Relaxed structures: Cu(111) on Si-ended Ti3SiC2(0001) (312 MAX structure)

The metal film is strained to fit the substrate, and the learned potential PET-MAD placed it. DFT then relaxed the substrate's upper half and the film's two nearest planes, with the rest of the film rigid.

The substrate's slab alone (32 C, 16 Si and 48 Ti atoms), relaxed in r2SCAN+rVV10:
96
Lattice="-4.5923 2.6514 0 -6.1231 -10.6054 0 0 0 34.8792" pbc="T T F"
Ti -9.184 -8.837 5.5
Ti -6.122 -8.837 5.5
Ti -7.653 -6.185 5.5
Ti -4.591 -6.186 5.5
Ti -6.122 -3.534 5.5
Ti -3.06 -3.534 5.5
Ti -4.591 -0.883 5.5
Ti -1.53 -0.883 5.5
C -7.653 -9.721 6.531
C -9.184 -7.069 6.531
C -6.122 -7.069 6.531
C -7.653 -4.418 6.531
C -4.591 -4.418 6.531
C -6.122 -1.767 6.531
C -3.061 -1.767 6.531
C -4.591 0.885 6.531
Ti -7.653 -7.953 7.865
Ti -4.592 -7.953 7.865
Ti -6.122 -5.302 7.865
Ti -3.061 -5.302 7.865
Ti -4.591 -2.651 7.865
Ti -1.53 -2.651 7.865
Ti -3.061 0.001 7.865
Ti 0.001 0.001 7.865
C -6.123 -8.837 9.128
C -7.653 -6.186 9.128
C -4.592 -6.186 9.128
C -6.123 -3.534 9.128
C -3.061 -3.534 9.128
C -4.592 -0.883 9.128
C -1.53 -0.883 9.128
C -3.061 1.768 9.128
Ti -9.184 -7.07 10.231
Ti -6.123 -7.07 10.231
Ti -7.654 -4.418 10.231
Ti -4.592 -4.418 10.231
Ti -6.123 -1.767 10.231
Ti -3.061 -1.767 10.231
Ti -4.592 0.884 10.231
Ti -1.531 0.884 10.231
Si -7.654 -7.954 12.272
Si -4.592 -7.954 12.272
Si -6.123 -5.303 12.272
Si -3.062 -5.303 12.272
Si -4.592 -2.651 12.272
Si -1.531 -2.651 12.272
Si -3.062 0 12.272
Si 0 0 12.272
Ti -7.65 -9.72 14.294
Ti -9.183 -7.065 14.302
Ti -6.123 -7.068 14.299
Ti -7.66 -4.416 14.309
Ti -4.594 -4.421 14.298
Ti -6.126 -1.772 14.302
Ti -3.061 -1.772 14.294
Ti -4.59 0.883 14.291
C -9.18 -8.833 15.398
C -6.121 -8.835 15.41
C -7.655 -6.181 15.406
C -4.596 -6.185 15.414
C -6.128 -3.538 15.406
C -3.062 -3.538 15.41
C -4.593 -0.89 15.397
C -1.528 -0.885 15.397
Ti -7.647 -7.948 16.682
Ti -4.606 -7.947 16.703
Ti -6.119 -5.305 16.679
Ti -3.075 -5.297 16.701
Ti -4.593 -2.662 16.68
Ti -6.116 -0.003 16.668
Ti -3.063 0.001 16.658
Ti -4.586 2.647 16.669
C -7.644 -9.724 17.948
C -3.054 -1.776 17.946
C -4.579 0.876 17.933
C -9.182 -7.073 18.009
C -6.126 -7.059 17.97
C -7.676 -4.407 17.985
C -4.603 -4.423 17.968
C -6.119 -1.77 18.005
Ti -7.631 -6.162 19.044
Ti -6.133 -3.567 19.041
Ti -4.569 -0.883 19.038
Ti -1.546 -0.875 19.019
Ti -3.053 1.743 19.041
Ti -6.147 -8.877 19.081
Ti -4.629 -6.165 19.139
Ti -3.038 -3.498 19.077
Si -5.771 0.18 21.037
Si -4.572 2.265 21.043
Si -6.3 -7.316 21.103
Si -6.591 -5.028 21.149
Si -4.465 -4.137 21.104
Si -3.334 0.145 21.21
Si -7.391 -9.253 21.764
Si -3.317 -2.234 21.766

The substrate's slab alone (32 C, 16 Si and 48 Ti atoms), relaxed in r2SCAN+rVV10:
96
Lattice="-4.5923 2.6514 0 -6.1231 -10.6054 0 0 0 34.8792" pbc="T T F"
Ti -9.184 -8.837 5.5
Ti -6.122 -8.837 5.5
Ti -7.653 -6.185 5.5
Ti -4.591 -6.186 5.5
Ti -6.122 -3.534 5.5
Ti -3.06 -3.534 5.5
Ti -4.591 -0.883 5.5
Ti -1.53 -0.883 5.5
C -7.653 -9.721 6.531
C -9.184 -7.069 6.531
C -6.122 -7.069 6.531
C -7.653 -4.418 6.531
C -4.591 -4.418 6.531
C -6.122 -1.767 6.531
C -3.061 -1.767 6.531
C -4.591 0.885 6.531
Ti -7.653 -7.953 7.865
Ti -4.592 -7.953 7.865
Ti -6.122 -5.302 7.865
Ti -3.061 -5.302 7.865
Ti -4.591 -2.651 7.865
Ti -1.53 -2.651 7.865
Ti -3.061 0.001 7.865
Ti 0.001 0.001 7.865
C -6.123 -8.837 9.128
C -7.653 -6.186 9.128
C -4.592 -6.186 9.128
C -6.123 -3.534 9.128
C -3.061 -3.534 9.128
C -4.592 -0.883 9.128
C -1.53 -0.883 9.128
C -3.061 1.768 9.128
Ti -9.184 -7.07 10.231
Ti -6.123 -7.07 10.231
Ti -7.654 -4.418 10.231
Ti -4.592 -4.418 10.231
Ti -6.123 -1.767 10.231
Ti -3.061 -1.767 10.231
Ti -4.592 0.884 10.231
Ti -1.531 0.884 10.231
Si -7.654 -7.954 12.272
Si -4.592 -7.954 12.272
Si -6.123 -5.303 12.272
Si -3.062 -5.303 12.272
Si -4.592 -2.651 12.272
Si -1.531 -2.651 12.272
Si -3.062 0 12.272
Si 0 0 12.272
Ti -9.184 -7.07 14.297
Ti -6.123 -7.07 14.297
Ti -7.654 -4.419 14.297
Ti -4.592 -4.419 14.297
Ti -6.123 -1.768 14.297
Ti -3.061 -1.768 14.297
Ti -4.592 0.884 14.297
Ti -1.531 0.884 14.297
C -6.123 -8.838 15.407
C -7.654 -6.186 15.407
C -4.592 -6.186 15.407
C -6.123 -3.535 15.407
C -3.062 -3.535 15.407
C -4.592 -0.884 15.407
C -1.531 -0.884 15.407
C -3.062 1.768 15.407
Ti -7.654 -7.954 16.686
Ti -4.592 -7.954 16.686
Ti -6.123 -5.303 16.686
Ti -3.061 -5.303 16.686
Ti -4.592 -2.651 16.686
Ti -1.531 -2.651 16.686
Ti -3.061 0 16.686
Ti 0 0 16.686
C -9.185 -7.07 17.97
C -6.123 -7.07 17.97
C -7.654 -4.419 17.97
C -4.592 -4.419 17.97
C -6.123 -1.767 17.97
C -3.062 -1.767 17.97
C -4.592 0.884 17.97
C -1.531 0.884 17.97
Ti -6.123 -8.838 19.074
Ti -7.654 -6.186 19.074
Ti -4.593 -6.186 19.074
Ti -6.123 -3.535 19.074
Ti -3.062 -3.535 19.074
Ti -4.593 -0.884 19.074
Ti -1.531 -0.884 19.074
Ti -3.062 1.768 19.074
Si -7.655 -7.952 21.218
Si -4.594 -7.952 21.218
Si -6.125 -5.301 21.218
Si -3.063 -5.301 21.218
Si -4.594 -2.65 21.218
Si -1.532 -2.65 21.218
Si -3.063 0.002 21.218
Si -0.002 0.002 21.218

The strained film alone (48 Cu atoms), relaxed in r2SCAN+rVV10:
48
Lattice="-4.5923 2.6514 0 -6.1231 -10.6054 0 0 0 34.8792" pbc="T T F"
Cu -6.496 -10.13 23.465
Cu -8.792 -8.804 23.465
Cu -6.624 -7.699 23.465
Cu -4.455 -6.595 23.465
Cu -8.92 -6.374 23.465
Cu -6.751 -5.269 23.465
Cu -4.583 -4.164 23.465
Cu -2.414 -3.059 23.465
Cu -6.879 -2.838 23.465
Cu -4.71 -1.734 23.465
Cu -2.542 -0.629 23.465
Cu -4.838 0.697 23.465
Cu -5.721 -8.785 25.506
Cu -8.017 -7.459 25.506
Cu -5.848 -6.355 25.506
Cu -3.68 -5.25 25.506
Cu -8.145 -5.029 25.506
Cu -5.976 -3.924 25.506
Cu -3.807 -2.819 25.506
Cu -1.639 -1.715 25.506
Cu -6.103 -1.494 25.506
Cu -3.935 -0.389 25.506
Cu -1.766 0.716 25.506
Cu -4.062 2.041 25.506
Cu -7.125 -8.559 27.558
Cu -4.957 -7.454 27.558
Cu -9.421 -7.233 27.558
Cu -7.253 -6.128 27.558
Cu -5.084 -5.024 27.558
Cu -2.915 -3.919 27.558
Cu -7.38 -3.698 27.558
Cu -5.212 -2.593 27.558
Cu -3.043 -1.488 27.558
Cu -0.874 -0.384 27.558
Cu -5.339 -0.163 27.558
Cu -3.171 0.942 27.558
Cu -6.317 -9.811 29.614
Cu -8.613 -8.485 29.614
Cu -6.445 -7.38 29.614
Cu -4.276 -6.276 29.614
Cu -8.741 -6.055 29.614
Cu -6.572 -4.95 29.614
Cu -4.404 -3.845 29.614
Cu -2.235 -2.74 29.614
Cu -6.7 -2.519 29.614
Cu -4.531 -1.415 29.614
Cu -2.363 -0.31 29.614
Cu -4.659 1.016 29.614
